Relaxed crystal structures

Co3MoTeO8 (P21212), relaxed in r2SCAN+U+rVV10:
{"group": "P2_12_12", "cell": {"a": 5.029, "b": 5.106, "c": 12.445}, "sites": [["Co", "2a", 0, 0, 0.0047], ["Co", "2b", 0, 0.5, 0.1551], ["Co", "2b", 0, 0.5, 0.8613], ["Te", "2a", 0, 0, 0.3223], ["Mo", "2a", 0, 0, 0.633], ["O", "4c", 0.2505, 0.2607, 0.0687], ["O", "4c", 0.2157, 0.8077, 0.2223], ["O", "4c", 0.256, 0.3057, 0.2901], ["O", "4c", 0.3321, 0.7114, 0.4498]]}

Co2Mo2Te2O13 (P1), relaxed in r2SCAN+U+rVV10:
{"group": "P1", "cell": {"a": 5.239, "b": 5.327, "c": 11.004, "alpha": 78.95, "beta": 79.43, "gamma": 89.86}, "sites": [["Co", "1a", 0, 0, 0], ["Co", "1a", 0.2316, 0.2728, 0.7131], ["Mo", "1a", 0.3298, 0.8365, 0.5161], ["Mo", "1a", 0.9831, 0.4863, 0.198], ["Te", "1a", 0.4616, 0.9957, 0.1524], ["Te", "1a", 0.7949, 0.3282, 0.5581], ["O", "1a", 0.0894, 0.5623, 0.5954], ["O", "1a", 0.1124, 0.5891, 0.3118], ["O", "1a", 0.1591, 0.0313, 0.4194], ["O", "1a", 0.1884, 0.2144, 0.8756], ["O", "1a", 0.2116, 0.2741, 0.1214], ["O", "1a", 0.2709, 0.8129, 0.0613], ["O", "1a", 0.4632, 0.057, 0.6047], ["O", "1a", 0.5451, 0.5005, 0.6553], ["O", "1a", 0.5799, 0.7494, 0.4106], ["O", "1a", 0.7062, 0.1889, 0.0191], ["O", "1a", 0.7227, 0.2912, 0.2783], ["O", "1a", 0.79, 0.7376, 0.1063], ["O", "1a", 0.9378, 0.096, 0.6753]]}

Co6O7 (C2/m), relaxed in r2SCAN+U+rVV10:
{"group": "C2/m", "cell": {"a": 5.298, "b": 3.054, "c": 16.843, "beta": 97.18}, "sites": [["Co", "4i", 0.0866, 0, 0.2167], ["Co", "4i", 0.3619, 0, 0.0717], ["Co", "4i", 0.4383, 0, 0.3858], ["O", "2a", 0, 0, 0], ["O", "4i", 0.1293, 0, 0.4229], ["O", "4i", 0.2765, 0, 0.8567], ["O", "4i", 0.4478, 0, 0.278]]}

Co5TeO7 (P21), relaxed in r2SCAN+U+rVV10:
{"group": "P2_1", "cell": {"a": 4.643, "b": 4.503, "c": 15.756, "beta": 90.54}, "sites": [["Co", "2a", 0.7499, -0.0089, 0.0003], ["Co", "2a", 0.7536, 0.4895, 0.1448], ["Co", "2a", 0.2555, -0.0072, 0.1411], ["Co", "2a", 0.7571, -0.0172, 0.2878], ["Co", "2a", 0.2625, 0.5, 0.2838], ["Te", "2a", 0.7532, 0.4473, 0.443], ["O", "2a", 0.0001, 0.2446, 0.0714], ["O", "2a", 0.5045, 0.7377, 0.0716], ["O", "2a", 0.0088, 0.7488, 0.2136], ["O", "2a", 0.5046, 0.2334, 0.2153], ["O", "2a", 0.9824, 0.2861, 0.354], ["O", "2a", 0.5417, 0.6979, 0.3562], ["O", "2a", 0.9204, 0.8156, 0.4696]]}

Co8TeO10 (I-4m2), relaxed in r2SCAN+U+rVV10:
{"group": "I-4m2", "cell": {"a": 6.13, "c": 25.301}, "sites": [["Co", "8i", 0.2209, 0, 0.0507], ["Co", "8i", 0.2575, 0, 0.3681], ["Co", "8i", 0.2666, 0, 0.5449], ["Co", "8i", 0.2709, 0, 0.846], ["Te", "4e", 0, 0, 0.2759], ["O", "4e", 0, 0, 0.1083], ["O", "4e", 0, 0, 0.4134], ["O", "4f", 0, 0.5, 0.0982], ["O", "4f", 0, 0.5, 0.5863], ["O", "8g", 0.2393, 0.2393, 0], ["O", "16j", 0.2088, 0.2137, 0.6899]]}
